Relaxed structures: Cu(111) on Mo2C(110) (ζ-Fe2N structure)

The metal film is strained to fit the substrate, and the learned potential PET-MAD placed it. DFT then relaxed the substrate's upper half and the film's two nearest planes, with the rest of the film rigid.

The substrate's slab alone (24 C and 48 Mo atoms), relaxed in r2SCAN+rVV10:
72
Lattice="0 5.1975 0 -15.3289 0 0 0 0 29.012" pbc="T T F"
Mo -14.864 0.388 5.5
Mo -7.199 0.388 5.5
Mo -11.03 2.209 5.5
Mo -3.366 2.209 5.5
C -14.193 3.788 5.952
C -6.528 3.788 5.952
C -10.361 4.009 5.951
C -2.696 4.009 5.951
Mo -8.489 3.112 6.355
Mo -0.825 3.112 6.355
Mo -12.32 4.683 6.356
Mo -4.656 4.683 6.356
Mo -9.634 0.374 7.127
Mo -1.97 0.374 7.127
Mo -13.467 2.224 7.127
Mo -5.802 2.224 7.127
C -11.549 1.293 7.166
C -7.717 1.306 7.167
C -3.885 1.293 7.166
C -0.053 1.306 7.167
Mo -10.766 3.03 8.102
Mo -3.101 3.03 8.102
Mo -14.597 4.766 8.102
Mo -6.932 4.766 8.102
Mo -12.068 0.393 8.992
Mo -4.404 0.393 8.992
Mo -8.235 2.206 8.992
Mo -0.571 2.206 8.992
Mo -13.221 3.013 9.909
Mo -5.556 3.013 9.909
Mo -9.388 4.783 9.909
Mo -1.724 4.783 9.909
C -15.149 3.898 9.95
C -11.317 3.898 9.95
C -7.485 3.898 9.95
C -3.652 3.898 9.95
Mo -14.403 0.419 10.868
Mo -6.739 0.419 10.868
C -12.47 1.294 10.86
C -8.638 1.305 10.86
C -4.806 1.294 10.86
C -0.974 1.305 10.86
Mo -10.571 2.179 10.868
Mo -2.907 2.179 10.868
Mo -7.896 2.994 11.816
Mo -0.232 2.994 11.816
Mo -11.728 4.801 11.816
Mo -4.064 4.801 11.816
Mo -9.196 0.437 12.703
Mo -1.532 0.437 12.703
Mo -13.029 2.162 12.703
Mo -5.364 2.162 12.703
C -12.249 3.902 13.638
C -8.416 3.894 13.638
C -4.584 3.902 13.638
C -0.752 3.894 13.638
Mo -10.33 2.976 13.684
Mo -2.666 2.976 13.684
Mo -14.162 4.82 13.684
Mo -6.497 4.82 13.684
Mo -11.477 0.517 14.45
Mo -3.813 0.517 14.45
Mo -15.31 2.082 14.45
Mo -7.646 2.082 14.45
C -13.44 1.185 14.856
C -5.775 1.185 14.856
C -9.607 1.414 14.857
C -1.943 1.414 14.857
Mo -12.771 2.986 15.304
Mo -5.106 2.986 15.304
Mo -8.941 4.809 15.304
Mo -1.276 4.809 15.304

The strained film alone (56 Cu atoms), relaxed in r2SCAN+rVV10:
56
Lattice="0 5.1975 0 -15.3289 0 0 0 0 29.012" pbc="T T F"
Cu -2.86 0.111 17.612
Cu -7.24 0.482 17.612
Cu -11.62 0.853 17.612
Cu -0.671 1.225 17.612
Cu -5.05 1.596 17.612
Cu -9.43 1.967 17.612
Cu -13.809 2.338 17.612
Cu -2.86 2.71 17.612
Cu -7.24 3.081 17.612
Cu -11.62 3.452 17.612
Cu -0.671 3.823 17.612
Cu -5.05 4.195 17.612
Cu -9.43 4.566 17.612
Cu -13.809 4.937 17.612
Cu -5.765 0.274 19.618
Cu -10.145 0.645 19.618
Cu -14.524 1.017 19.618
Cu -3.575 1.388 19.618
Cu -7.955 1.759 19.618
Cu -12.335 2.13 19.618
Cu -1.385 2.502 19.618
Cu -5.765 2.873 19.618
Cu -10.145 3.244 19.618
Cu -14.524 3.615 19.618
Cu -3.575 3.987 19.618
Cu -7.955 4.358 19.618
Cu -12.335 4.729 19.618
Cu -1.385 5.1 19.618
Cu -4.29 0.073 21.639
Cu -8.669 0.444 21.639
Cu -13.049 0.815 21.639
Cu -2.1 1.187 21.639
Cu -6.479 1.558 21.639
Cu -10.859 1.929 21.639
Cu -15.239 2.3 21.639
Cu -4.29 2.671 21.639
Cu -8.669 3.043 21.639
Cu -13.049 3.414 21.639
Cu -2.1 3.785 21.639
Cu -6.479 4.157 21.639
Cu -10.859 4.528 21.639
Cu -15.239 4.899 21.639
Cu -7.209 0.32 23.695
Cu -11.589 0.692 23.695
Cu -0.64 1.063 23.695
Cu -5.019 1.434 23.695
Cu -9.399 1.805 23.695
Cu -13.779 2.176 23.695
Cu -2.83 2.548 23.695
Cu -7.209 2.919 23.695
Cu -11.589 3.29 23.695
Cu -0.64 3.662 23.695
Cu -5.019 4.033 23.695
Cu -9.399 4.404 23.695
Cu -13.779 4.775 23.695
Cu -2.83 5.146 23.695
